Relaxed crystal structures

As2Te3 (P-3m1), relaxed in r2SCAN+rVV10:
{"group": "P-3m1", "cell": {"a": 4.034, "c": 10.139}, "sites": [["Te", "1a", 0, 0, 0], ["As", "2d", "1/3", "2/3", 0.1827], ["Te", "2d", "1/3", "2/3", 0.6599]]}

As2Te3 (P21/c), relaxed in r2SCAN+rVV10:
{"group": "P2_1/n", "cell": {"a": 13.119, "b": 4.482, "c": 12.447, "beta": 120.38}, "sites": [["As", "4e", 0.8949, 0.4493, 0.8211], ["As", "4e", 0.1741, 0.4621, 0.8216], ["Te", "4e", 0.7839, 0.0874, 0.8972], ["Te", "4e", 0.3533, 0.0936, 0.8969], ["Te", "4e", 0.516, 0.6014, 0.7846]]}
